Relaxed surfaces of Sb8S3 (R-3m)

Miller indices refer to the conventional cell with roughly a = 4.2 Å, c = 62.4 Å. A slab's termination, or an adsorbate's site, needn't be the most stable one. Unless it was free, the lattice is the bulk crystal's, which may come from another functional.

A (01-18) slab with C added as an adsorbate (1 C, 18 S and 48 Sb atoms), relaxed in RPBE with the first 43 atoms held:
67
Lattice="8.2966 0 0 0 22.6674 0 0 0 24.0478" pbc="T T F"
S 8.039 0.029 6.096
S 2.613 1.907 6.137
Sb 1.981 20.687 6.709
Sb 5.81 21.813 6.764
S 6.406 3.103 6.914
S 0.075 19.049 6.959
S 3.977 19.055 6.958
Sb 4.158 14.689 7.303
Sb 8.28 14.705 7.297
Sb 0.39 1.959 7.544
Sb 0.002 10.076 7.494
Sb 4.164 10.084 7.52
Sb 2.064 12.001 7.493
Sb 2.082 16.723 7.517
Sb 6.211 16.744 7.509
Sb 6.231 12.026 7.564
Sb 4.509 1.698 7.777
Sb 6.26 7.303 7.915
Sb 0.102 5.39 8.034
Sb 4.169 5.404 8.005
Sb 2.13 7.402 7.967
S 2.074 21.149 9.146
S 6.222 21.149 9.146
Sb 0 19.142 9.531
Sb 4.148 19.142 9.531
S 2.074 17.419 10.049
S 6.222 17.419 10.049
Sb 0 14.768 10.134
Sb 4.148 14.768 10.134
Sb 2.074 12.795 10.535
Sb 6.222 12.795 10.535
Sb 0 10.042 10.573
Sb 4.148 10.042 10.573
Sb 0 5.318 11.012
Sb 4.148 5.318 11.012
Sb 2.074 8.07 10.975
Sb 6.222 8.07 10.975
Sb 2.074 3.345 11.414
Sb 6.222 3.345 11.414
S 0 0.693 11.498
S 4.148 0.693 11.498
Sb 2.074 21.638 12.017
Sb 6.222 21.638 12.017
S 8.272 19.7 12.26
S 4.079 19.653 12.556
Sb 2.067 12.615 13.576
Sb 6.153 12.753 13.579
Sb 4.21 10.71 13.653
Sb 8.125 10.727 13.691
C 8.138 18.717 13.722
Sb 6.289 17.459 13.83
Sb 0.014 1.296 14.038
Sb 4.169 1.302 14.035
Sb 0.052 6.092 14.047
Sb 4.155 6.092 14.013
Sb 2.083 8.028 14.084
Sb 6.246 8.014 14.073
Sb 1.263 16.737 14.063
Sb 6.23 3.337 14.25
Sb 2.105 3.349 14.259
S 6.479 21.606 14.628
S 1.927 21.563 14.654
S 2.588 14.393 15.058
Sb 4.397 19.443 15.054
Sb 0.115 20.021 15.449
S 7.621 16.178 15.517
S 2.504 17.932 15.857

A (01-18) slab with C added as an adsorbate (1 C, 18 S and 48 Sb atoms), relaxed in RPBE with the first 43 atoms held:
67
Lattice="8.2966 0 0 0 22.6674 0 0 0 24.0478" pbc="T T F"
S 8.039 0.029 6.096
S 2.613 1.907 6.137
Sb 1.981 20.687 6.709
Sb 5.81 21.813 6.764
S 6.406 3.103 6.914
S 0.075 19.049 6.959
S 3.977 19.055 6.958
Sb 4.158 14.689 7.303
Sb 8.28 14.705 7.297
Sb 0.39 1.959 7.544
Sb 0.002 10.076 7.494
Sb 4.164 10.084 7.52
Sb 2.064 12.001 7.493
Sb 2.082 16.723 7.517
Sb 6.211 16.744 7.509
Sb 6.231 12.026 7.564
Sb 4.509 1.698 7.777
Sb 6.26 7.303 7.915
Sb 0.102 5.39 8.034
Sb 4.169 5.404 8.005
Sb 2.13 7.402 7.967
S 2.074 21.149 9.146
S 6.222 21.149 9.146
Sb 0 19.142 9.531
Sb 4.148 19.142 9.531
S 2.074 17.419 10.049
S 6.222 17.419 10.049
Sb 0 14.768 10.134
Sb 4.148 14.768 10.134
Sb 2.074 12.795 10.535
Sb 6.222 12.795 10.535
Sb 0 10.042 10.573
Sb 4.148 10.042 10.573
Sb 0 5.318 11.012
Sb 4.148 5.318 11.012
Sb 2.074 8.07 10.975
Sb 6.222 8.07 10.975
Sb 2.074 3.345 11.414
Sb 6.222 3.345 11.414
S 0 0.693 11.498
S 4.148 0.693 11.498
Sb 2.074 21.638 12.017
Sb 6.222 21.638 12.017
S 4.357 19.518 12.504
S 0.022 19.655 12.559
Sb 7.322 15.509 13.51
Sb 3.99 10.666 13.6
Sb 8.246 10.68 13.61
Sb 6.104 12.576 13.616
Sb 1.965 12.666 13.564
S 4.019 15.482 13.573
C 5.452 16.361 13.926
Sb 2.176 17.375 13.9
Sb 4.164 1.431 14.033
Sb 0.012 1.46 14.025
Sb 4.153 6.119 14.005
Sb 8.29 6.137 14.072
Sb 2.063 8.049 14.123
Sb 6.204 8.054 14.06
Sb 6.223 3.475 14.247
Sb 2.102 3.463 14.251
Sb 5.465 18.424 14.572
S 2.005 21.839 14.558
S 6.355 21.859 14.641
Sb 0.012 20.322 14.951
S 0.335 16.571 15.372
S 3.339 18.291 15.848

A (01-18) slab with C added as an adsorbate (1 C, 18 S and 48 Sb atoms), relaxed in RPBE with the first 43 atoms held:
67
Lattice="8.2966 0 0 0 22.6674 0 0 0 24.0478" pbc="T T F"
S 8.039 0.029 6.096
S 2.613 1.907 6.137
Sb 1.981 20.687 6.709
Sb 5.81 21.813 6.764
S 6.406 3.103 6.914
S 0.075 19.049 6.959
S 3.977 19.055 6.958
Sb 4.158 14.689 7.303
Sb 8.28 14.705 7.297
Sb 0.39 1.959 7.544
Sb 0.002 10.076 7.494
Sb 4.164 10.084 7.52
Sb 2.064 12.001 7.493
Sb 2.082 16.723 7.517
Sb 6.211 16.744 7.509
Sb 6.231 12.026 7.564
Sb 4.509 1.698 7.777
Sb 6.26 7.303 7.915
Sb 0.102 5.39 8.034
Sb 4.169 5.404 8.005
Sb 2.13 7.402 7.967
S 2.074 21.149 9.146
S 6.222 21.149 9.146
Sb 0 19.142 9.531
Sb 4.148 19.142 9.531
S 2.074 17.419 10.049
S 6.222 17.419 10.049
Sb 0 14.768 10.134
Sb 4.148 14.768 10.134
Sb 2.074 12.795 10.535
Sb 6.222 12.795 10.535
Sb 0 10.042 10.573
Sb 4.148 10.042 10.573
Sb 0 5.318 11.012
Sb 4.148 5.318 11.012
Sb 2.074 8.07 10.975
Sb 6.222 8.07 10.975
Sb 2.074 3.345 11.414
Sb 6.222 3.345 11.414
S 0 0.693 11.498
S 4.148 0.693 11.498
Sb 2.074 21.638 12.017
Sb 6.222 21.638 12.017
S 0.118 19.628 12.475
S 4.159 19.635 12.474
Sb 2.063 12.741 13.536
Sb 4.127 10.777 13.622
Sb 8.272 10.787 13.617
Sb 6.18 12.732 13.556
Sb 4.15 1.402 14.026
Sb 8.296 1.397 14.034
Sb 4.157 6.174 14.006
Sb 6.242 8.081 14.041
Sb 0.022 6.135 14.091
Sb 2.068 8.081 14.066
Sb 6.229 3.432 14.246
Sb 2.063 3.433 14.253
Sb 6.816 16.62 14.331
S 2.171 21.738 14.618
S 6.072 21.77 14.623
Sb 8.115 19.199 14.938
Sb 4.129 20.147 14.887
S 0.311 15.327 15.628
C 1.792 16.238 15.649
Sb 3.521 15.031 15.794
S 1.87 17.964 15.819
S 5.181 16.889 16.16

A (01-18) slab with C added as an adsorbate (1 C, 18 S and 48 Sb atoms), relaxed in RPBE with the first 43 atoms held:
67
Lattice="8.2966 0 0 0 22.6674 0 0 0 24.0478" pbc="T T F"
S 8.039 0.029 6.096
S 2.613 1.907 6.137
Sb 1.981 20.687 6.709
Sb 5.81 21.813 6.764
S 6.406 3.103 6.914
S 0.075 19.049 6.959
S 3.977 19.055 6.958
Sb 4.158 14.689 7.303
Sb 8.28 14.705 7.297
Sb 0.39 1.959 7.544
Sb 0.002 10.076 7.494
Sb 4.164 10.084 7.52
Sb 2.064 12.001 7.493
Sb 2.082 16.723 7.517
Sb 6.211 16.744 7.509
Sb 6.231 12.026 7.564
Sb 4.509 1.698 7.777
Sb 6.26 7.303 7.915
Sb 0.102 5.39 8.034
Sb 4.169 5.404 8.005
Sb 2.13 7.402 7.967
S 2.074 21.149 9.146
S 6.222 21.149 9.146
Sb 0 19.142 9.531
Sb 4.148 19.142 9.531
S 2.074 17.419 10.049
S 6.222 17.419 10.049
Sb 0 14.768 10.134
Sb 4.148 14.768 10.134
Sb 2.074 12.795 10.535
Sb 6.222 12.795 10.535
Sb 0 10.042 10.573
Sb 4.148 10.042 10.573
Sb 0 5.318 11.012
Sb 4.148 5.318 11.012
Sb 2.074 8.07 10.975
Sb 6.222 8.07 10.975
Sb 2.074 3.345 11.414
Sb 6.222 3.345 11.414
S 0 0.693 11.498
S 4.148 0.693 11.498
Sb 2.074 21.638 12.017
Sb 6.222 21.638 12.017
S 8.22 19.632 12.391
S 4.068 19.652 12.472
Sb 6.317 12.726 13.511
Sb 0.131 10.828 13.646
Sb 4.214 10.82 13.609
Sb 2.204 12.915 13.653
Sb 0.076 1.306 14.023
Sb 4.144 1.377 14.027
Sb 4.194 6.089 13.99
Sb 8.288 6.136 14.003
Sb 2.063 8.04 14.017
Sb 6.195 8.104 13.976
Sb 2.088 3.425 14.243
Sb 6.23 3.424 14.231
S 1.968 21.942 14.439
S 6.353 21.734 14.649
Sb 7.829 19.653 14.909
Sb 4.261 19.619 15.022
Sb 1.514 16.096 15.098
C 6.072 18.433 15.194
S 2.766 14.111 15.871
S 2.716 17.923 16.23
Sb 5.852 16.757 16.345
S 8.093 15.851 16.871

A (01-18) slab (18 S and 48 Sb atoms), relaxed in RPBE with the first 43 atoms held:
66
Lattice="8.2966 0 0 0 22.6674 0 0 0 24.0478" pbc="T T F"
S 8.039 0.029 6.096
S 2.613 1.907 6.137
Sb 1.981 20.687 6.709
Sb 5.81 21.813 6.764
S 6.406 3.103 6.914
S 0.075 19.049 6.959
S 3.977 19.055 6.958
Sb 4.158 14.689 7.303
Sb 8.28 14.705 7.297
Sb 0.39 1.959 7.544
Sb 0.002 10.076 7.494
Sb 4.164 10.084 7.52
Sb 2.064 12.001 7.493
Sb 2.082 16.723 7.517
Sb 6.211 16.744 7.509
Sb 6.231 12.026 7.564
Sb 4.509 1.698 7.777
Sb 6.26 7.303 7.915
Sb 0.102 5.39 8.034
Sb 4.169 5.404 8.005
Sb 2.13 7.402 7.967
S 2.074 21.149 9.146
S 6.222 21.149 9.146
Sb 0 19.142 9.531
Sb 4.148 19.142 9.531
S 2.074 17.419 10.049
S 6.222 17.419 10.049
Sb 0 14.768 10.134
Sb 4.148 14.768 10.134
Sb 2.074 12.795 10.535
Sb 6.222 12.795 10.535
Sb 0 10.042 10.573
Sb 4.148 10.042 10.573
Sb 0 5.318 11.012
Sb 4.148 5.318 11.012
Sb 2.074 8.07 10.975
Sb 6.222 8.07 10.975
Sb 2.074 3.345 11.414
Sb 6.222 3.345 11.414
S 0 0.693 11.498
S 4.148 0.693 11.498
Sb 2.074 21.638 12.017
Sb 6.222 21.638 12.017
S 0.009 19.883 12.112
S 4.131 19.611 12.543
Sb 6.278 12.725 13.517
Sb 0.08 10.801 13.604
Sb 4.202 10.801 13.64
Sb 2.138 12.865 13.746
Sb 0.014 1.306 14.023
Sb 4.135 1.315 14.004
Sb 4.141 6.094 13.987
Sb 8.293 6.125 14.003
Sb 2.037 8.046 14.042
Sb 6.173 8.069 14.01
Sb 6.214 3.341 14.248
Sb 2.089 3.377 14.249
Sb 7.068 17.925 14.256
S 1.894 21.567 14.677
S 6.415 21.775 14.724
Sb 1.503 16.022 14.978
Sb 4.485 19.364 15.035
Sb 8.249 20.284 15.617
S 2.145 13.893 16.089
S 2.863 17.766 16.133
S 7.7 16.503 16.225

A (01-18) slab with H added as an adsorbate (1 H, 18 S and 48 Sb atoms), relaxed in RPBE with the first 43 atoms held:
67
Lattice="8.2966 0 0 0 22.6674 0 0 0 24.0478" pbc="T T F"
S 8.039 0.029 6.096
S 2.613 1.907 6.137
Sb 1.981 20.687 6.709
Sb 5.81 21.813 6.764
S 6.406 3.103 6.914
S 0.075 19.049 6.959
S 3.977 19.055 6.958
Sb 4.158 14.689 7.303
Sb 8.28 14.705 7.297
Sb 0.39 1.959 7.544
Sb 0.002 10.076 7.494
Sb 4.164 10.084 7.52
Sb 2.064 12.001 7.493
Sb 2.082 16.723 7.517
Sb 6.211 16.744 7.509
Sb 6.231 12.026 7.564
Sb 4.509 1.698 7.777
Sb 6.26 7.303 7.915
Sb 0.102 5.39 8.034
Sb 4.169 5.404 8.005
Sb 2.13 7.402 7.967
S 2.074 21.149 9.146
S 6.222 21.149 9.146
Sb 0 19.142 9.531
Sb 4.148 19.142 9.531
S 2.074 17.419 10.049
S 6.222 17.419 10.049
Sb 0 14.768 10.134
Sb 4.148 14.768 10.134
Sb 2.074 12.795 10.535
Sb 6.222 12.795 10.535
Sb 0 10.042 10.573
Sb 4.148 10.042 10.573
Sb 0 5.318 11.012
Sb 4.148 5.318 11.012
Sb 2.074 8.07 10.975
Sb 6.222 8.07 10.975
Sb 2.074 3.345 11.414
Sb 6.222 3.345 11.414
S 0 0.693 11.498
S 4.148 0.693 11.498
Sb 2.074 21.638 12.017
Sb 6.222 21.638 12.017
S 4.001 19.685 12.406
S 0.103 19.58 12.459
Sb 2.058 12.687 13.512
Sb 6.233 12.735 13.515
Sb 8.277 10.742 13.585
Sb 4.164 10.769 13.641
H 2.177 16.196 13.634
Sb 0.013 1.322 14.026
Sb 4.171 1.343 14.035
Sb 0.03 6.128 14.023
Sb 4.152 6.114 13.988
Sb 2.092 8.077 14.037
Sb 6.227 8.056 14.008
Sb 5.495 16.899 14.093
Sb 2.082 3.395 14.243
Sb 6.242 3.406 14.236
S 2.094 21.79 14.51
S 6.267 21.785 14.507
Sb 4.31 19.533 14.893
Sb 0.123 19.706 14.954
Sb 1.98 15.834 15.323
S 7.51 17.295 15.446
S 4.395 15.483 15.802
S 2.241 18.363 15.86

A (01-18) slab with H added as an adsorbate (1 H, 18 S and 48 Sb atoms), relaxed in RPBE with the first 43 atoms held:
67
Lattice="8.2966 0 0 0 22.6674 0 0 0 24.0478" pbc="T T F"
S 8.039 0.029 6.096
S 2.613 1.907 6.137
Sb 1.981 20.687 6.709
Sb 5.81 21.813 6.764
S 6.406 3.103 6.914
S 0.075 19.049 6.959
S 3.977 19.055 6.958
Sb 4.158 14.689 7.303
Sb 8.28 14.705 7.297
Sb 0.39 1.959 7.544
Sb 0.002 10.076 7.494
Sb 4.164 10.084 7.52
Sb 2.064 12.001 7.493
Sb 2.082 16.723 7.517
Sb 6.211 16.744 7.509
Sb 6.231 12.026 7.564
Sb 4.509 1.698 7.777
Sb 6.26 7.303 7.915
Sb 0.102 5.39 8.034
Sb 4.169 5.404 8.005
Sb 2.13 7.402 7.967
S 2.074 21.149 9.146
S 6.222 21.149 9.146
Sb 0 19.142 9.531
Sb 4.148 19.142 9.531
S 2.074 17.419 10.049
S 6.222 17.419 10.049
Sb 0 14.768 10.134
Sb 4.148 14.768 10.134
Sb 2.074 12.795 10.535
Sb 6.222 12.795 10.535
Sb 0 10.042 10.573
Sb 4.148 10.042 10.573
Sb 0 5.318 11.012
Sb 4.148 5.318 11.012
Sb 2.074 8.07 10.975
Sb 6.222 8.07 10.975
Sb 2.074 3.345 11.414
Sb 6.222 3.345 11.414
S 0 0.693 11.498
S 4.148 0.693 11.498
Sb 2.074 21.638 12.017
Sb 6.222 21.638 12.017
S 4.01 19.696 12.4
S 0.102 19.558 12.49
Sb 2.064 12.669 13.509
Sb 6.238 12.729 13.517
Sb 8.279 10.728 13.575
Sb 4.176 10.757 13.635
Sb 0.018 1.329 14.022
Sb 4.17 1.344 14.035
Sb 0.033 6.125 14.026
Sb 4.156 6.112 13.987
Sb 2.093 8.073 14.043
Sb 6.229 8.055 14.01
Sb 5.616 17.004 13.986
Sb 2.081 3.402 14.243
Sb 6.242 3.412 14.236
S 2.117 21.803 14.506
S 6.244 21.807 14.502
Sb 1.985 15.96 14.852
Sb 4.367 19.601 14.883
Sb 0.174 19.663 14.99
S 4.37 15.492 15.513
S 7.53 17.269 15.516
S 2.274 18.344 15.799
H 1.536 15.189 16.341

A (0001) slab with S3Sb2 beyond the crystal's formula (6 S and 10 Sb atoms), relaxed in r2SCAN+rVV10:
16
Lattice="4.1483 0 0 -2.0742 3.5925 0 0 0 40.7372" pbc="T T F"
S 0 0 7.211
Sb 2.074 1.198 8.467
S 0 2.395 10.213
Sb 0 0 11.826
S 2.074 1.198 13.18
Sb 0 2.395 15.526
Sb 0 0 17.105
Sb 2.074 1.198 19.578
Sb 0 2.395 21.16
Sb 0 0 23.632
Sb 2.074 1.198 25.211
S 0 2.395 27.557
Sb 0 0 28.911
S 2.074 1.198 30.525
Sb 0 2.395 32.27
S 0 0 33.527

A (0001) slab with Sb2 beyond the crystal's formula (3 S and 10 Sb atoms), relaxed in r2SCAN+rVV10:
13
Lattice="4.1483 0 0 -2.0742 3.5925 0 0 0 36.4029" pbc="T T F"
Sb 0 0 7.104
Sb 2.074 1.198 8.687
Sb 0 2.395 11.223
Sb 0 0 12.801
S 2.074 1.198 15.245
Sb 0 2.395 16.559
S 0 0 18.201
Sb 2.074 1.198 19.844
S 0 2.395 21.158
Sb 0 0 23.602
Sb 2.074 1.198 25.18
Sb 0 2.395 27.716
Sb 0 0 29.299

A (0001) slab with S3Sb6 beyond the crystal's formula (6 S and 14 Sb atoms), relaxed in r2SCAN+rVV10:
20
Lattice="4.1483 0 0 -2.0742 3.5925 0 0 0 48.7485" pbc="T T F"
Sb 0 0 7.066
Sb 2.074 1.198 8.649
S 0 2.395 11.135
Sb 0 0 12.438
S 2.074 1.198 14.118
Sb 0 2.395 15.748
S 0 0 17.077
Sb 2.074 1.198 19.48
Sb 0 2.395 21.062
Sb 0 0 23.583
Sb 2.074 1.198 25.165
Sb 0 2.395 27.686
Sb 0 0 29.268
S 2.074 1.198 31.671
Sb 0 2.395 33
S 0 0 34.63
Sb 2.074 1.198 36.311
S 0 2.395 37.613
Sb 0 0 40.099
Sb 2.074 1.198 41.682

A (0001) slab with Sb6 beyond the crystal's formula (3 S and 14 Sb atoms), relaxed in r2SCAN+rVV10:
17
Lattice="4.1483 0 0 -2.0742 3.5925 0 0 0 44.6073" pbc="T T F"
Sb 0 0 7.288
Sb 2.074 1.198 8.869
Sb 0 2.395 11.289
Sb 0 0 12.865
Sb 2.074 1.198 15.317
Sb 0 2.395 16.899
S 0 0 19.339
Sb 2.074 1.198 20.645
S 0 2.395 22.304
Sb 0 0 23.962
S 2.074 1.198 25.269
Sb 0 2.395 27.709
Sb 0 0 29.29
Sb 2.074 1.198 31.743
Sb 0 2.395 33.319
Sb 0 0 35.738
Sb 2.074 1.198 37.319

A (0001) slab with Sb6 beyond the crystal's formula (3 S and 14 Sb atoms), relaxed in r2SCAN+rVV10:
17
Lattice="4.1483 0 0 -2.0742 3.5925 0 0 0 44.6073" pbc="T T F"
Sb 0 0 7.186
Sb 2.074 1.198 8.768
Sb 0 2.395 11.282
Sb 0 0 12.859
Sb 2.074 1.198 15.365
Sb 0 2.395 16.947
S 0 0 19.347
Sb 2.074 1.198 20.663
S 0 2.395 22.304
Sb 0 0 23.944
S 2.074 1.198 25.26
Sb 0 2.395 27.66
Sb 0 0 29.242
Sb 2.074 1.198 31.748
Sb 0 2.395 33.325
Sb 0 0 35.839
Sb 2.074 1.198 37.421
